Relaxed structures: P213 PdGa(100) on Fm-3m TiC(100)

2 cells of PdGa(100) on 5 of TiC(100), with [01-1] along [01-3]; the film is strained by −1.1% and −1.1% in the plane and +1.3% along its normal. The learned potential PET-MAD placed the film on the substrate, for up to three pairs of terminations. DFT then relaxed up to 6 Å on each side of the interface, with the rest of the substrate held and the rest of the film rigid, and the same atoms of each slab alone.

The interface (30 C, 20 Ga, 20 Pd and 30 Ti atoms), relaxed in r2SCAN+rVV10:
100
Lattice="3.0589 6.1178 0 -6.1178 3.0589 0 0 0 38.4" pbc="T T F"
C -0.001 0 7.404
C -3.06 3.059 7.404
C -0.001 3.059 7.404
C -3.06 6.118 7.404
C -0.001 6.118 7.404
Ti -1.531 1.53 7.505
Ti -4.59 4.589 7.505
Ti -1.531 4.589 7.505
Ti 1.528 4.589 7.505
Ti -1.531 7.648 7.505
Ti -0.001 0.002 9.594
C -1.531 1.529 9.577
Ti -3.06 3.061 9.594
Ti -0.001 3.061 9.594
C -4.59 4.588 9.577
C -1.531 4.588 9.577
C 1.528 4.588 9.577
Ti -3.06 6.12 9.594
Ti -0.001 6.12 9.594
C -1.531 7.647 9.577
Ti -1.531 1.532 11.738
C -3.059 3.058 11.73
C 0 3.058 11.73
Ti -4.589 4.591 11.738
Ti -1.531 4.591 11.738
Ti 1.528 4.591 11.738
C -3.059 6.117 11.73
C 0 6.117 11.73
C 3.059 6.117 11.73
Ti -1.53 7.65 11.738
Ti -0.001 0.001 13.886
C -1.527 1.529 13.909
Ti -3.057 3.062 13.882
Ti 0.001 3.061 13.886
C -4.587 4.59 13.903
C -1.526 4.59 13.9
C 1.529 4.589 13.907
Ti -3.058 6.117 13.883
Ti 0.004 6.117 13.886
C -1.528 7.65 13.908
Ti -1.526 1.529 16.032
Ti -4.596 4.592 16.031
Ti -1.512 4.583 16.029
Ti 1.532 4.592 16.035
Ti -1.522 7.648 16.025
C -3.054 3.054 16.056
C -0.002 3.059 16.088
C -3.053 6.122 16.053
C 0.012 6.119 16.088
C 3.058 6.118 16.083
Ti -3.067 3.065 18.101
Ti -3.033 6.116 18.086
Ti -6.108 3.059 18.166
Ti 0.01 3.051 18.194
C -4.582 4.587 18.172
C -1.517 4.603 18.198
C 1.545 4.58 18.249
Ti 0.004 6.118 18.178
C -1.524 7.647 18.219
C -1.528 1.52 18.282
Pd -4.208 4.553 20.227
Ga -1.741 4.587 20.245
Ga -1.972 1.827 20.297
Ga 1.846 4.264 20.261
Pd -1.66 7.787 20.339
Pd 0.029 5.871 21.281
Ga 0.004 0.389 21.411
Pd -0.023 3.086 21.399
Pd -3.041 6.026 22.347
Ga -3.374 3.479 22.558
Pd -1.728 1.482 22.906
Ga 1.323 4.714 23.028
Ga -0.966 6.746 23.598
Ga 0.603 2.173 23.7
Pd -2.529 8.685 23.741
Pd -1.149 4.193 23.753
Pd -3.663 4.359 25.128
Pd 0.929 5.897 25.202
Ga -3.435 6.874 25.25
Ga -1.965 2.362 25.29
Ga -5.869 3.543 26.135
Ga -1.28 5.072 26.135
Pd 0.389 3.138 26.203
Pd -1.14 7.726 26.203
Pd -1.608 1.446 27.621
Pd -3.137 6.035 27.621
Ga -3.291 3.478 27.687
Ga 1.297 5.007 27.687
Ga 0.634 2.241 28.593
Pd -1.035 4.202 28.571
Ga -0.895 6.829 28.593
Pd -2.564 8.791 28.571
Pd -3.618 4.371 30.073
Pd 0.97 5.9 30.073
Ga -1.979 2.342 30.277
Ga -3.509 6.93 30.277
Pd 0.295 3.19 30.949
Pd -1.235 7.779 30.949
Ga 0.201 0.636 31.009
Ga -1.328 5.224 31.009

The strained slab of P213 PdGa(100) alone (20 Ga and 20 Pd atoms), relaxed in r2SCAN+rVV10:
40
Lattice="3.0589 6.1178 0 -6.1178 3.0589 0 0 0 24" pbc="T T F"
Ga -1.978 2.476 6.784
Pd -3.537 4.457 6.757
Pd 1.051 5.986 6.757
Ga -3.507 7.064 6.784
Ga -5.779 3.625 7.47
Ga -1.191 5.154 7.47
Pd 0.368 3.148 7.605
Pd -1.161 7.736 7.605
Pd -1.561 1.438 9.092
Ga -3.302 3.454 9.135
Ga 1.286 4.984 9.135
Pd -3.091 6.027 9.092
Ga 0.664 2.214 9.992
Ga -0.866 6.802 9.991
Pd -1.023 4.152 10.062
Pd -2.552 8.74 10.062
Pd -3.637 4.362 11.509
Pd 0.951 5.892 11.509
Ga -1.93 2.332 11.57
Ga -3.46 6.92 11.57
Ga -5.858 3.543 12.447
Ga -1.27 5.073 12.447
Pd 0.4 3.138 12.516
Pd -1.13 7.726 12.516
Pd -1.597 1.446 13.934
Pd -3.127 6.035 13.934
Ga -3.28 3.478 14
Ga 1.308 5.007 14
Ga 0.645 2.241 14.906
Pd -1.025 4.203 14.884
Ga -0.885 6.829 14.906
Pd -2.554 8.791 14.884
Pd -3.608 4.371 16.386
Pd 0.981 5.9 16.386
Ga -1.968 2.342 16.59
Ga -3.498 6.93 16.59
Ga 0.212 0.636 17.321
Pd 0.305 3.19 17.262
Ga -1.318 5.225 17.321
Pd -1.224 7.779 17.262
